Relaxed structures: SrMg2PAs

In SrMg2PAs, every Mg atom was replaced by Zn, Cd or Hg. Each began in the structure of SrMg2PAs, and the atoms and the lattice relaxed within its symmetry.

SrMg2PAs (P4mm), unstable to distortion according to a learned potential, relaxed in PBEsol:
{"group": "P4mm", "cell": {"a": 4.394, "c": 6.886}, "sites": [["As", "1a", 0, 0, 0.8124], ["Mg", "2c", 0, 0.5, 0.5624], ["P", "1b", 0.5, 0.5, 0.3929], ["Sr", "1b", 0.5, 0.5, 0.9701]]}

SrZn2PAs (P4mm), unstable to distortion according to a learned potential, relaxed in PBEsol:
{"group": "P4mm", "cell": {"a": 4.112, "c": 6.909}, "sites": [["As", "1a", 0, 0, 0.811], ["P", "1b", 0.5, 0.5, 0.3929], ["Sr", "1b", 0.5, 0.5, 0.9636], ["Zn", "2c", 0, 0.5, 0.5664]]}

SrHg2PAs (P4mm), unstable to distortion according to a learned potential, relaxed in PBEsol:
{"group": "P4mm", "cell": {"a": 4.403, "c": 7.024}, "sites": [["As", "1a", 0, 0, 0.8483], ["Hg", "2c", 0, 0.5, 0.5647], ["P", "1b", 0.5, 0.5, 0.3746], ["Sr", "1b", 0.5, 0.5, 0.9479]]}
